Relaxed surfaces of SnF4 (I4/mmm)

Miller indices refer to the conventional cell with roughly a = 4.0 Å, c = 7.8 Å. A slab's termination, or an adsorbate's site, needn't be the most stable one. Unless it was free, the lattice is the bulk crystal's, which may come from another functional.

A (001) slab (16 F and 4 Sn atoms), relaxed in r2SCAN+rVV10:
20
Lattice="4.0621 0 0 0 4.0621 0 0 0 29.5633" pbc="T T F"
F 0 0 7.159
Sn 0 0 9.03
F 2.031 0 9.01
F 0 2.031 9.01
F 0 0 10.919
F 2.031 2.031 10.973
F 2.031 0 12.863
F 0 2.031 12.863
Sn 2.031 2.031 12.862
F 0 0 14.813
F 2.031 2.031 14.751
Sn 0 0 16.701
F 2.031 0 16.7
F 0 2.031 16.7
F 0 0 18.591
F 2.031 2.031 18.645
Sn 2.031 2.031 20.534
F 2.031 0 20.554
F 0 2.031 20.554
F 2.031 2.031 22.404
